Relaxed structures from a DFT study of CH2C(O)CHCCH adsorbed on Mo(110)

They can include metastable forms and reference structures, such as a clean host or a free molecule. Learned potentials proposed many of the starting structures, and made any amorphous part.

A slab (C5H4Mo64O), relaxed in rev-vdW-DF2 with the first 32 atoms held:
74
Lattice="10.9074 0 0 -3.6358 10.2836 0 0 0 22.5" pbc="T T F"
Mo 0 0 6
Mo 2.727 0 6
Mo 5.454 0 6
Mo 8.181 0 6
Mo -0.909 2.571 6
Mo 1.818 2.571 6
Mo 4.545 2.571 6
Mo 7.272 2.571 6
Mo -1.818 5.142 6
Mo 0.909 5.142 6
Mo 3.636 5.142 6
Mo 6.363 5.142 6
Mo -2.727 7.713 6
Mo 0 7.713 6
Mo 2.727 7.713 6
Mo 5.454 7.713 6
Mo 0.909 1.285 8.226
Mo 3.636 1.285 8.226
Mo 6.363 1.285 8.226
Mo 9.089 1.285 8.226
Mo 0 3.856 8.226
Mo 2.727 3.856 8.226
Mo 5.454 3.856 8.226
Mo 8.181 3.856 8.226
Mo -0.909 6.427 8.226
Mo 1.818 6.427 8.226
Mo 4.545 6.427 8.226
Mo 7.272 6.427 8.226
Mo -1.818 8.998 8.226
Mo 0.909 8.998 8.226
Mo 3.636 8.998 8.226
Mo 6.363 8.998 8.226
Mo -0.895 2.579 10.449
Mo -0.022 7.689 10.434
Mo 2.703 7.693 10.435
Mo 2.739 -0.001 10.463
Mo 8.181 0.028 10.507
Mo 10.9 0.004 10.461
Mo 1.823 2.571 10.456
Mo 4.565 2.563 10.484
Mo 7.296 2.582 10.46
Mo 0.91 5.138 10.466
Mo 3.636 5.14 10.452
Mo 9.085 5.145 10.473
Mo 6.359 5.152 10.451
Mo 5.446 7.712 10.454
Mo 8.167 7.722 10.461
Mo 1.817 10.28 10.478
Mo 0.933 1.295 12.58
Mo 0.006 3.87 12.589
Mo 2.734 3.863 12.606
Mo 5.43 3.912 12.609
Mo 8.183 3.871 12.553
Mo 1.822 6.411 12.589
Mo 4.564 6.419 12.603
Mo -0.888 6.452 12.589
Mo 7.254 6.459 12.606
Mo 3.646 8.944 12.623
Mo -1.821 9.011 12.591
Mo 0.878 8.972 12.636
Mo 9.143 1.242 12.709
Mo 3.626 1.313 12.669
Mo 6.449 9.007 12.676
Mo 6.351 1.393 12.753
C 2.326 9.836 14.072
C 4.822 0.392 14.194
O 7.828 1.422 14.392
C 8.194 0.151 14.743
C 3.519 9.47 14.829
C 5.991 10.25 14.769
H 6.328 9.227 15.034
H 4.501 0.671 15.212
H 10.218 0.732 15.281
H 3.598 8.597 15.479

A slab (C5H4Mo64O), relaxed in rev-vdW-DF2 with the first 32 atoms held:
74
Lattice="10.9074 0 0 -3.6358 10.2836 0 0 0 22.5" pbc="T T F"
Mo 0 0 6
Mo 2.727 0 6
Mo 5.454 0 6
Mo 8.181 0 6
Mo -0.909 2.571 6
Mo 1.818 2.571 6
Mo 4.545 2.571 6
Mo 7.272 2.571 6
Mo -1.818 5.142 6
Mo 0.909 5.142 6
Mo 3.636 5.142 6
Mo 6.363 5.142 6
Mo -2.727 7.713 6
Mo 0 7.713 6
Mo 2.727 7.713 6
Mo 5.454 7.713 6
Mo 0.909 1.285 8.226
Mo 3.636 1.285 8.226
Mo 6.363 1.285 8.226
Mo 9.089 1.285 8.226
Mo 0 3.856 8.226
Mo 2.727 3.856 8.226
Mo 5.454 3.856 8.226
Mo 8.181 3.856 8.226
Mo -0.909 6.427 8.226
Mo 1.818 6.427 8.226
Mo 4.545 6.427 8.226
Mo 7.272 6.427 8.226
Mo -1.818 8.998 8.226
Mo 0.909 8.998 8.226
Mo 3.636 8.998 8.226
Mo 6.363 8.998 8.226
Mo -0.882 2.591 10.431
Mo -0.033 7.694 10.434
Mo 2.699 7.687 10.433
Mo 5.446 7.707 10.444
Mo -0.001 0.006 10.456
Mo 2.735 0 10.469
Mo 8.199 0.013 10.498
Mo 1.829 2.571 10.454
Mo 4.579 2.554 10.497
Mo 7.297 2.579 10.461
Mo 0.912 5.142 10.463
Mo 3.64 5.132 10.455
Mo 6.359 5.145 10.453
Mo 9.083 5.151 10.468
Mo 8.149 7.734 10.477
Mo 1.825 10.278 10.49
Mo 0.928 1.303 12.589
Mo 9.177 1.299 12.606
Mo 0.01 3.876 12.586
Mo 2.733 3.857 12.605
Mo 5.464 3.883 12.614
Mo 8.174 3.886 12.562
Mo -0.894 6.447 12.587
Mo 1.804 6.404 12.581
Mo 4.554 6.389 12.595
Mo 7.236 6.461 12.596
Mo 3.639 8.9 12.607
Mo -1.86 9.032 12.6
Mo 0.859 8.966 12.624
Mo 3.642 1.311 12.672
Mo 6.447 1.348 12.789
Mo 6.388 9.026 12.813
C 2.314 9.796 14.058
C 4.834 0.382 14.188
O 8.07 1.077 14.374
C 3.43 9.277 14.829
C 4.621 10.052 14.755
C 5.954 9.582 15.016
H 4.508 0.643 15.209
H 10.288 0.047 15.403
H 3.375 8.381 15.449
H 6.003 8.622 15.544

A slab (C5H4Mo64O), relaxed in rev-vdW-DF2 with the first 32 atoms held:
74
Lattice="10.9074 0 0 -3.6358 10.2836 0 0 0 22.5" pbc="T T F"
Mo 0 0 6
Mo 2.727 0 6
Mo 5.454 0 6
Mo 8.181 0 6
Mo -0.909 2.571 6
Mo 1.818 2.571 6
Mo 4.545 2.571 6
Mo 7.272 2.571 6
Mo -1.818 5.142 6
Mo 0.909 5.142 6
Mo 3.636 5.142 6
Mo 6.363 5.142 6
Mo -2.727 7.713 6
Mo 0 7.713 6
Mo 2.727 7.713 6
Mo 5.454 7.713 6
Mo 0.909 1.285 8.226
Mo 3.636 1.285 8.226
Mo 6.363 1.285 8.226
Mo 9.089 1.285 8.226
Mo 0 3.856 8.226
Mo 2.727 3.856 8.226
Mo 5.454 3.856 8.226
Mo 8.181 3.856 8.226
Mo -0.909 6.427 8.226
Mo 1.818 6.427 8.226
Mo 4.545 6.427 8.226
Mo 7.272 6.427 8.226
Mo -1.818 8.998 8.226
Mo 0.909 8.998 8.226
Mo 3.636 8.998 8.226
Mo 6.363 8.998 8.226
Mo 9.08 5.141 10.436
Mo -0.001 7.711 10.439
Mo 8.174 7.7 10.449
Mo -0.926 10.267 10.424
Mo 7.262 10.272 10.441
Mo 5.447 0.01 10.473
Mo 8.188 0.003 10.462
Mo -0.891 2.552 10.49
Mo 1.843 2.557 10.517
Mo 4.542 2.588 10.496
Mo 7.268 2.576 10.484
Mo 0.913 5.139 10.46
Mo 3.654 5.158 10.45
Mo 6.359 5.152 10.457
Mo 2.731 7.722 10.455
Mo 5.457 7.717 10.463
Mo 6.434 1.268 12.642
Mo 8.196 3.85 12.59
Mo -0.048 3.984 12.613
Mo -0.906 6.428 12.592
Mo 4.556 6.421 12.592
Mo 7.251 6.393 12.599
Mo 1.822 6.506 12.577
Mo -1.813 8.982 12.562
Mo 0.924 8.967 12.613
Mo 3.649 9.023 12.606
Mo 6.36 8.975 12.57
Mo 0.912 1.167 12.713
Mo 3.661 1.155 12.681
Mo 9.116 1.331 12.656
Mo 5.417 3.843 12.724
Mo 2.754 3.957 12.69
C 5.132 2.168 14.155
C 3.773 2.683 14.172
O 1.227 3.629 14.235
C 1.351 2.338 14.692
C 2.717 1.884 14.781
C 0.171 1.574 14.919
H 5.517 1.723 15.091
H -0.746 2.135 15.138
H 0.285 0.638 15.47
H 2.954 1.068 15.474

A slab (C5H4Mo64O), relaxed in rev-vdW-DF2 with the first 32 atoms held:
74
Lattice="10.9074 0 0 -3.6358 10.2836 0 0 0 22.5" pbc="T T F"
Mo 0 0 6
Mo 2.727 0 6
Mo 5.454 0 6
Mo 8.181 0 6
Mo -0.909 2.571 6
Mo 1.818 2.571 6
Mo 4.545 2.571 6
Mo 7.272 2.571 6
Mo -1.818 5.142 6
Mo 0.909 5.142 6
Mo 3.636 5.142 6
Mo 6.363 5.142 6
Mo -2.727 7.713 6
Mo 0 7.713 6
Mo 2.727 7.713 6
Mo 5.454 7.713 6
Mo 0.909 1.285 8.226
Mo 3.636 1.285 8.226
Mo 6.363 1.285 8.226
Mo 9.089 1.285 8.226
Mo 0 3.856 8.226
Mo 2.727 3.856 8.226
Mo 5.454 3.856 8.226
Mo 8.181 3.856 8.226
Mo -0.909 6.427 8.226
Mo 1.818 6.427 8.226
Mo 4.545 6.427 8.226
Mo 7.272 6.427 8.226
Mo -1.818 8.998 8.226
Mo 0.909 8.998 8.226
Mo 3.636 8.998 8.226
Mo 6.363 8.998 8.226
Mo 4.565 2.588 10.414
Mo 7.277 2.562 10.443
Mo 9.985 2.563 10.419
Mo 3.648 5.169 10.436
Mo 4.536 10.275 10.439
Mo 7.269 10.264 10.448
Mo 2.72 0.007 10.52
Mo 1.82 2.559 10.495
Mo -1.809 5.139 10.469
Mo 0.926 5.129 10.502
Mo 6.372 5.145 10.455
Mo -0.002 7.715 10.495
Mo 2.698 7.721 10.469
Mo 5.454 7.711 10.465
Mo 8.18 7.698 10.45
Mo 1.806 10.275 10.465
Mo 6.379 1.277 12.589
Mo 9.088 1.273 12.589
Mo 2.864 3.83 12.605
Mo 5.503 3.871 12.572
Mo 8.213 3.858 12.6
Mo 4.549 6.409 12.577
Mo 7.272 6.432 12.61
Mo -0.984 6.501 12.615
Mo -1.818 8.994 12.648
Mo 3.602 8.962 12.594
Mo 6.32 8.973 12.563
Mo 3.8 1.241 12.704
Mo 0.722 1.312 12.694
Mo -0.067 3.849 12.707
Mo 1.779 6.329 12.692
Mo 0.951 8.962 12.71
C 1.509 3.105 14.1
C 1.413 4.568 14.142
O 1.596 0.216 14.264
C 2.715 0.915 14.657
C 2.615 2.354 14.691
C 3.951 0.183 14.78
H 0.188 9.384 14.993
H 1.514 5.087 15.11
H 4.751 0.635 15.37
H 3.308 2.876 15.36

A slab (C5H4Mo64O), relaxed in rev-vdW-DF2 with the first 32 atoms held:
74
Lattice="10.9074 0 0 -3.6358 10.2836 0 0 0 22.5" pbc="T T F"
Mo 0 0 6
Mo 2.727 0 6
Mo 5.454 0 6
Mo 8.181 0 6
Mo -0.909 2.571 6
Mo 1.818 2.571 6
Mo 4.545 2.571 6
Mo 7.272 2.571 6
Mo -1.818 5.142 6
Mo 0.909 5.142 6
Mo 3.636 5.142 6
Mo 6.363 5.142 6
Mo -2.727 7.713 6
Mo 0 7.713 6
Mo 2.727 7.713 6
Mo 5.454 7.713 6
Mo 0.909 1.285 8.226
Mo 3.636 1.285 8.226
Mo 6.363 1.285 8.226
Mo 9.089 1.285 8.226
Mo 0 3.856 8.226
Mo 2.727 3.856 8.226
Mo 5.454 3.856 8.226
Mo 8.181 3.856 8.226
Mo -0.909 6.427 8.226
Mo 1.818 6.427 8.226
Mo 4.545 6.427 8.226
Mo 7.272 6.427 8.226
Mo -1.818 8.998 8.226
Mo 0.909 8.998 8.226
Mo 3.636 8.998 8.226
Mo 6.363 8.998 8.226
Mo 9.983 2.542 10.422
Mo 3.645 5.176 10.435
Mo 2.738 7.734 10.441
Mo -0.938 10.27 10.441
Mo 5.428 0.018 10.489
Mo 8.163 0.007 10.469
Mo 1.808 2.534 10.482
Mo 4.545 2.565 10.461
Mo 7.272 2.563 10.461
Mo -1.805 5.132 10.481
Mo 0.923 5.142 10.466
Mo 6.372 5.14 10.463
Mo -2.722 7.704 10.476
Mo 0.019 7.702 10.473
Mo 5.456 7.718 10.471
Mo 7.25 10.277 10.455
Mo 6.361 1.29 12.639
Mo 9.111 1.3 12.599
Mo -0.034 3.832 12.637
Mo 2.837 3.918 12.578
Mo 5.514 3.885 12.572
Mo 8.17 3.862 12.605
Mo 7.294 6.436 12.612
Mo 4.558 6.451 12.582
Mo -1.796 8.968 12.564
Mo 0.891 9 12.611
Mo 3.61 8.97 12.598
Mo 6.357 9.013 12.594
Mo 0.844 1.352 12.674
Mo -0.897 6.425 12.687
Mo 1.811 6.454 12.669
Mo 3.669 1.274 12.786
C 1.443 4.465 14.116
C 0.423 5.463 14.21
O 2.125 1.435 14.367
C 2.955 2.49 14.689
C 2.526 3.86 14.847
C 4.308 1.984 14.905
H 5.068 2.731 15.167
H 0.03 5.723 15.206
H 4.368 1.074 15.514
H 3.161 4.477 15.493
